Relaxed crystal structures

Mg2TcO4 (Imm2), relaxed in r2SCAN:
{"group": "Imm2", "cell": {"a": 5.771, "b": 6.041, "c": 8.735}, "sites": [["Mg", "2a", 0, 0, 0], ["Mg", "2b", 0, 0.5, 0.2304], ["Mg", "4d", 0, 0.2446, 0.6015], ["Tc", "4c", 0.2741, 0, 0.3567], ["O", "4c", 0.2441, 0, 0.5845], ["O", "4c", 0.2708, 0, 0.1286], ["O", "4d", 0, 0.223, 0.3617], ["O", "4d", 0, 0.2449, 0.8476]]}

MgAlCrO4 (Imma), relaxed in r2SCAN:
{"group": "Imma", "cell": {"a": 5.764, "b": 5.81, "c": 8.268}, "sites": [["Al", "4c", 0.25, 0.25, 0.25], ["Cr", "4a", 0, 0, 0], ["Mg", "4e", 0, 0.25, 0.6254], ["O", "8h", 0, 0.0294, 0.2408], ["O", "8i", 0.2333, 0.25, 0.0198]]}

LiAlTcO4 (Imm2), relaxed in r2SCAN:
{"group": "Imm2", "cell": {"a": 5.656, "b": 5.793, "c": 8.316}, "sites": [["Li", "4d", 0, 0.2446, 0], ["Al", "2a", 0, 0, 0.4067], ["Al", "2b", 0, 0.5, 0.6265], ["Tc", "4c", 0.2757, 0, 0.7576], ["O", "4c", 0.2573, 0, 0.9941], ["O", "4c", 0.2579, 0, 0.5204], ["O", "4d", 0, 0.2323, 0.2622], ["O", "4d", 0, 0.2387, 0.7506]]}

LiCrGeO4 (Imma), relaxed in r2SCAN:
{"group": "Imma", "cell": {"a": 5.647, "b": 5.813, "c": 8.095}, "sites": [["Li", "4c", 0.25, 0.25, 0.25], ["Cr", "4a", 0, 0, 0], ["Ge", "4e", 0, 0.25, 0.6378], ["O", "8h", 0, 0, 0.2424], ["O", "8i", 0.2444, 0.25, -0.0042]]}

ZnVSiO4 (Imma), relaxed in r2SCAN:
{"group": "Imma", "cell": {"a": 5.875, "b": 5.634, "c": 8.288}, "sites": [["Zn", "4c", 0.25, 0.25, 0.25], ["V", "4a", 0, 0, 0], ["Si", "4e", 0, 0.25, 0.6272], ["O", "8h", 0, -0.0116, 0.2557], ["O", "8i", 0.2703, 0.25, -0.0136]]}

MgVSiO4 (Pnma), relaxed in r2SCAN:
{"group": "Pnma", "cell": {"a": 10.322, "b": 5.93, "c": 4.838}, "sites": [["V", "4a", 0, 0, 0], ["Mg", "4c", 0.2772, 0.25, 0.9884], ["Si", "4c", 0.0978, 0.25, 0.4289], ["O", "4c", 0.1013, 0.25, 0.7632], ["O", "4c", 0.449, 0.25, 0.1985], ["O", "8d", 0.165, 0.033, 0.2764]]}

MgVSiO4 (Imma), relaxed in r2SCAN:
{"group": "Imma", "cell": {"a": 5.648, "b": 11.711, "c": 8.351}, "sites": [["Mg", "4a", 0, 0, 0], ["Mg", "4e", 0, 0.25, 0.9729], ["V", "8g", 0.25, 0.1224, 0.25], ["Si", "8h", 0, 0.123, 0.6165], ["O", "4e", 0, 0.25, 0.2175], ["O", "4e", 0, 0.25, 0.7151], ["O", "8h", 0, 0.9821, 0.2552], ["O", "16j", 0.2594, 0.1237, 0.9919]]}
